Relaxed structures: Pm-3m LaPb3(100) on Fm-3m CaO(100)

1 cell of LaPb3(100) on 2 of CaO(100), with [001] along [001]; the film is strained by −2.6% and −2.6% in the plane and +3.8% along its normal. The learned potential PET-MAD placed the film on the substrate, for up to three pairs of terminations. DFT then relaxed up to 6 Å on each side of the interface, with the rest of the substrate held and the rest of the film rigid, and the same atoms of each slab alone.

The interface (16 Ca, 3 La, 16 O and 9 Pb atoms), relaxed in r2SCAN+rVV10:
44
Lattice="3.3892 3.3892 0 -3.3892 3.3892 0 0 0 46.08" pbc="T T F"
Ca -1.694 5.081 6.848
Ca 1.695 5.081 6.848
O -0.001 3.386 6.879
O -0.001 6.775 6.879
O 1.694 1.694 9.224
Ca -3.388 3.388 9.214
Ca 0.001 3.388 9.214
O 1.694 5.084 9.224
O 0 0 11.606
Ca -1.695 1.695 11.606
Ca 1.695 1.695 11.606
O 0 3.389 11.606
Ca 0 0 14.002
O -1.695 1.695 14.002
O 1.695 1.695 14.002
Ca 0 3.389 14.002
O 0 0 16.399
Ca -1.695 1.695 16.399
Ca 1.695 1.695 16.399
O 0 3.389 16.399
Ca 0 0 18.795
O -1.695 1.695 18.795
O 1.695 1.695 18.795
Ca 0 3.389 18.795
O 0 0.001 21.191
Ca -1.695 1.695 21.197
Ca 1.695 1.695 21.16
O 0 3.39 21.191
O 1.695 1.696 23.393
Ca 0 0.001 23.589
Ca 0 3.39 23.589
O -1.695 1.696 23.758
Pb 1.694 1.696 26.05
La -1.695 1.696 26.429
Pb -0.001 0.002 28.896
Pb 0 3.392 28.897
La -1.694 1.697 31.403
Pb 1.695 1.697 31.403
Pb 0 0.002 33.957
Pb 0 3.392 33.957
La 1.687 5.089 36.353
Pb 1.695 1.702 36.912
Pb 0 0.011 39.227
Pb 0.002 3.393 39.222

The strained slab of Pm-3m LaPb3(100) alone (3 La and 9 Pb atoms), relaxed in r2SCAN+rVV10:
12
Lattice="3.3892 3.3892 0 -3.3892 3.3892 0 0 0 25.92" pbc="T T F"
Pb 1.685 1.705 6.437
La 1.684 5.093 6.776
Pb -0.01 0.01 9.097
Pb -0.01 3.399 9.097
La -1.703 1.704 11.586
Pb 1.687 1.704 11.586
Pb -0.008 0.009 14.14
Pb -0.008 3.398 14.14
La 1.678 5.096 16.536
Pb 1.686 1.708 17.095
Pb -0.008 0.018 19.41
Pb -0.006 3.4 19.405

The interface (16 Ca, 3 La, 16 O and 9 Pb atoms), relaxed in r2SCAN+rVV10:
44
Lattice="3.3892 3.3892 0 -3.3892 3.3892 0 0 0 46.08" pbc="T T F"
Ca -1.694 5.081 6.849
Ca 1.695 5.081 6.849
O -0.001 3.386 6.88
O -0.001 6.775 6.88
O 1.694 1.694 9.225
Ca -3.388 3.388 9.215
Ca 0.001 3.388 9.215
O 1.694 5.084 9.225
O 0 0 11.606
Ca -1.695 1.695 11.606
Ca 1.695 1.695 11.606
O 0 3.389 11.606
Ca 0 0 14.003
O -1.695 1.695 14.003
O 1.695 1.695 14.003
Ca 0 3.389 14.003
O 0 0 16.399
Ca -1.695 1.695 16.399
Ca 1.695 1.695 16.399
O 0 3.389 16.399
Ca 0 0 18.796
O -1.695 1.695 18.796
O 1.695 1.695 18.796
Ca 0 3.389 18.796
Ca -1.694 1.695 21.18
O -3.388 3.389 21.201
O 0.001 3.389 21.197
Ca -1.694 5.084 21.18
O -1.693 1.694 23.513
O -1.693 5.084 23.513
Ca -3.387 3.389 23.584
Ca 0.002 3.389 23.567
Pb -1.686 1.691 26.44
Pb -1.685 5.075 26.439
Pb 0.009 3.382 28.931
La -3.381 3.382 29.147
Pb -1.686 1.688 31.55
Pb -1.686 5.077 31.55
La -3.381 3.382 34.103
Pb 0.008 3.382 34.103
Pb -1.68 1.693 36.61
Pb -1.688 5.08 36.61
La 0.002 6.772 38.972
Pb 0.003 3.382 39.178

The strained slab of Pm-3m LaPb3(100) alone (3 La and 9 Pb atoms), relaxed in r2SCAN+rVV10:
12
Lattice="3.3892 3.3892 0 -3.3892 3.3892 0 0 0 25.92" pbc="T T F"
Pb -1.682 1.685 6.606
Pb -1.683 5.072 6.606
Pb 0.014 3.378 9.003
La -3.375 3.378 9.385
Pb -1.681 1.683 11.781
Pb -1.681 5.072 11.781
La -3.376 3.378 14.334
Pb 0.013 3.378 14.334
Pb -1.675 1.688 16.841
Pb -1.682 5.075 16.841
La 0.008 6.768 19.203
Pb 0.008 3.377 19.409
